Relaxed surfaces of Cd4Hg3Te6I2 (Cm)

Miller indices refer to the conventional cell with roughly a = 15.9 Å, b = 9.2 Å, c = 7.5 Å, beta = 90.5°. A slab's termination, or an adsorbate's site, needn't be the most stable one. Unless it was free, the lattice is the bulk crystal's, which may come from another functional.

A (010) slab (12 Cd, 9 Hg, 6 I and 18 Te atoms), relaxed in r2SCAN:
45
Lattice="7.5455 0 0 -0.227 15.9168 0 0 0 28.8008" pbc="T T F"
Te 2.971 3.791 7.261
Te 6.87 6.869 7.29
Hg 4.308 6.071 7.887
Cd 0.389 4.386 8.116
Cd 3.974 2.71 9.694
Te 2.883 7.801 9.726
Te 6.783 2.541 9.805
I 6.661 10.664 9.801
I 2.865 15.914 9.793
Hg 7.406 7.402 9.911
Cd 3.976 10.181 10.513
Te 6.855 14.788 11.764
Cd -0.02 4.18 11.911
Hg 4.122 6.447 11.925
Te 2.863 3.951 12.06
Te 2.832 12.092 12.09
Hg 4.138 14.757 12.216
Cd -0.079 12.089 12.304
Te 6.805 6.842 12.487
Cd 3.686 2.635 14.4
I 6.675 2.696 14.4
I 2.898 8.053 14.4
Te 6.687 10.46 14.4
Cd 3.91 10.832 14.4
Hg 7.299 15.109 14.4
Te 2.767 15.838 14.4
Te 6.805 6.842 16.314
Cd -0.079 12.089 16.497
Hg 4.138 14.757 16.585
Te 2.863 3.951 16.741
Te 2.832 12.092 16.711
Cd -0.02 4.18 16.89
Hg 4.122 6.447 16.876
Te 6.855 14.788 17.037
Cd 3.976 10.181 18.288
Hg 7.406 7.402 18.89
Te 6.783 2.541 18.996
I 6.661 10.664 19
I 2.865 15.914 19.008
Cd 3.974 2.71 19.106
Te 2.883 7.801 19.075
Cd 0.389 4.386 20.685
Hg 4.308 6.071 20.914
Te 2.971 3.791 21.54
Te 6.87 6.869 21.511

A (100) slab (8 Cd, 6 Hg, 4 I and 12 Te atoms), relaxed in r2SCAN with the first 11 atoms held:
30
Lattice="7.5455 0 0 0 9.1929 0 0 0 30.2696" pbc="T T F"
Cd 4.088 0 12.411
Cd 3.786 4.596 12.442
I 6.759 4.596 12.4
Te 6.867 0 12.632
I 3.052 0 15.121
Te 3.007 4.596 15.148
Hg 0.05 4.596 15.825
Te 7.009 1.982 16.235
Te 7.009 7.21 16.235
Hg 4.32 2.53 16.536
Hg 4.32 6.663 16.536
Te 3.019 0 6.896
Hg 0.38 0 7.834
Te 6.86 2.521 8.261
Te 6.86 6.672 8.261
Hg 4.254 1.746 8.676
Hg 4.254 7.447 8.676
Cd 0.043 2.054 10.923
Cd 0.043 7.139 10.923
Te 2.933 2.273 11.095
Te 2.933 6.92 11.095
Cd 0.155 2.545 18.914
Cd 0.155 6.647 18.914
Te 3.069 2.454 19.071
Te 3.069 6.738 19.071
Cd 4.101 0 19.593
I 6.851 0 20.353
Te 7.073 4.596 20.648
Cd 4.296 4.596 20.726
I 3.026 4.596 23.087

A (310) slab (12 Cd, 9 Hg, 6 I and 18 Te atoms), relaxed in r2SCAN with the first 22 atoms held:
45
Lattice="7.5455 0 0 -0.1135 15.9211 0 0 0 28.6485" pbc="T T F"
Te 7.009 1.144 11.785
Cd 0.069 11.821 11.826
Cd 4.088 9.301 12.077
Te 2.95 11.915 12.091
Te 3.007 3.952 12.15
Hg 4.32 1.468 12.319
Te 6.867 9.191 12.268
Hg 0.05 3.614 12.737
Te 3.064 0.023 14.416
Cd 0.183 0.299 14.365
Hg 4.32 5.048 14.385
Te 7.009 5.672 14.398
I 3.052 7.946 14.424
Cd 3.786 13.267 14.402
I 6.759 13.288 14.365
Cd 0.183 3.862 16.421
Te 7.009 9.106 16.38
Cd 4.201 1.342 16.673
Te 3.064 3.956 16.686
Te 3.007 11.914 16.746
Te 6.98 1.232 16.863
Hg 4.32 9.43 16.914
Te 6.969 9.174 7.294
Te 3.006 12.247 7.383
Hg 4.453 10.02 7.853
Hg 0.4 11.616 8.214
Te 3.026 8.112 9.685
I 6.871 5.308 9.788
Cd 0.122 8.185 9.824
Hg 4.137 13.22 9.795
Te 6.892 13.603 9.817
I 3.114 0.031 9.981
Cd 4.192 5.769 10.452
Hg 0.075 11.639 17.227
Cd 4.227 5.763 18.344
Cd 0.148 8.273 18.941
I 3.212 0.026 19.003
I 6.93 5.335 19.037
Hg 4.193 13.146 19.039
Te 6.96 13.61 18.977
Te 3.058 8.089 19.158
Cd 0.552 11.716 20.682
Cd 4.42 9.938 20.852
Te 7.01 9.253 21.453
Te 3.144 12.25 21.528

A (110) slab (8 Cd, 6 Hg, 4 I and 12 Te atoms), relaxed in r2SCAN with the first 15 atoms held:
30
Lattice="7.5455 0 0 -0.1135 9.1904 0 0 0 28.0271" pbc="T T F"
Hg 4.32 2.08 11.393
Cd 4.088 6.917 11.521
Te 6.867 6.727 11.631
Te 7.009 2.614 11.717
Cd 0.183 0.035 12.563
Te 2.95 9.174 12.84
I 3.052 4.571 12.877
Te 7.009 4.597 15.151
Cd 3.899 -0.001 15.517
I 6.872 0.036 15.496
Hg 4.32 4.611 15.775
Te 3.064 2.31 16.868
Te 3.007 6.846 16.87
Cd 0.183 2.575 16.962
Hg 0.05 6.26 17.209
Te 7.031 9.163 7.162
I 6.944 4.638 7.415
Hg 4.434 9.168 8.027
Cd 4.312 4.544 8.308
Te 3.039 2.18 8.803
Te 2.995 6.895 8.824
Cd 0.057 7.086 9.013
Hg 7.52 1.659 9.264
Te 6.931 2.133 19.556
Cd 4.125 2.396 19.601
Hg 4.215 6.588 19.554
Te 6.953 7.157 19.659
Cd 0.488 4.598 20.177
I 3.025 9.143 20.676
Te 3.109 4.563 21.072
